Relaxed structures: Co2Te2ClBr

One point defect at a time was put into Co2Te2ClBr: Te-on-Co antisite (next to 2 Br and 4 Te); Te vacancy (site 2 of 2); O interstitial. The perfect cell has 24 atoms. Its lattice was held, and the atoms relaxed.

A neutral Te-on-Co antisite (next to 2 Br and 4 Te) in Co2Te2ClBr (Pmm2), 24-atom cell, spin-polarized, relaxed in r2SCAN+rVV10:
{"group": "Fmm2", "cell": {"a": 10.253, "b": 14.253, "c": 14.57}, "sites": [["Br", "8c", 0, 0.1194, 0.8789], ["Br", "8c", 0, 0.1581, 0.403], ["Cl", "8b", 0.25, 0.25, 0.0129], ["Cl", "8d", 0.2487, 0, 0.508], ["Co", "4a", 0, 0, 0.7635], ["Co", "8c", 0, 0.2436, 0.7691], ["Co", "16e", 0.2492, 0.126, 0.1133], ["Te", "4a", 0, 0, 0.2934], ["Te", "8b", 0.25, 0.25, 0.2358], ["Te", "8c", 0, 0.1265, 0.6434], ["Te", "8c", 0, 0.1315, 0.1445], ["Te", "8d", 0.2323, 0, 0.7278]]}

A neutral Te-on-Co antisite (next to 2 Br and 4 Te) in Co2Te2ClBr (Pmm2), 24-atom cell, spin-polarized, relaxed in rVV10:
{"group": "Fmm2", "cell": {"a": 10.435, "b": 14.535, "c": 14.5}, "sites": [["Br", "8c", 0, 0.1186, 0.631], ["Br", "8c", 0, 0.1629, 0.1558], ["Cl", "8b", 0.25, 0.25, 0.2609], ["Cl", "8d", 0.249, 0, 0.2546], ["Co", "4a", 0, 0, 0.5128], ["Co", "8c", 0, 0.2423, 0.5186], ["Co", "16e", 0.248, 0.1263, 0.8625], ["Te", "4a", 0, 0, 0.0511], ["Te", "8b", 0.25, 0.25, 0.4861], ["Te", "8c", 0, 0.126, 0.3909], ["Te", "8c", 0, 0.1304, 0.8955], ["Te", "8d", 0.233, 0, 0.4782]]}

A neutral Te vacancy (site 2 of 2) in Co2Te2ClBr (Pmm2), 24-atom cell, spin-polarized, relaxed in r2SCAN+rVV10:
{"group": "Fmm2", "cell": {"a": 10.253, "b": 14.253, "c": 14.57}, "sites": [["Br", "16e", 0.2494, 0.1222, 0.1325], ["Cl", "4a", 0, 0, 0.2695], ["Cl", "4a", 0, 0, 0.7758], ["Cl", "8c", 0, 0.2361, 0.2505], ["Co", "8b", 0.25, 0.25, 0.0223], ["Co", "8c", 0, 0.1278, 0.3671], ["Co", "8c", 0, 0.1435, 0.8496], ["Co", "8d", 0.2426, 0, 0.521], ["Te", "4a", 0, 0, 0.4864], ["Te", "8c", 0, 0.2477, 0.9922], ["Te", "16e", 0.248, 0.1256, 0.901]]}

A neutral Te vacancy (site 2 of 2) in Co2Te2ClBr (Pmm2), 24-atom cell, spin-polarized, relaxed in rVV10:
{"group": "Fmm2", "cell": {"a": 10.435, "b": 14.535, "c": 14.5}, "sites": [["Br", "16e", 0.2483, 0.1229, 0.3851], ["Cl", "4a", 0, 0, 0.0193], ["Cl", "4a", 0, 0, 0.5146], ["Cl", "8c", 0, 0.2393, 0.503], ["Co", "8b", 0.25, 0.25, 0.2728], ["Co", "8c", 0, 0.1256, 0.6154], ["Co", "8c", 0, 0.1346, 0.101], ["Co", "8d", 0.2419, 0, 0.7729], ["Te", "4a", 0, 0, 0.7362], ["Te", "8c", 0, 0.2477, 0.2376], ["Te", "16e", 0.2449, 0.1241, 0.1513]]}
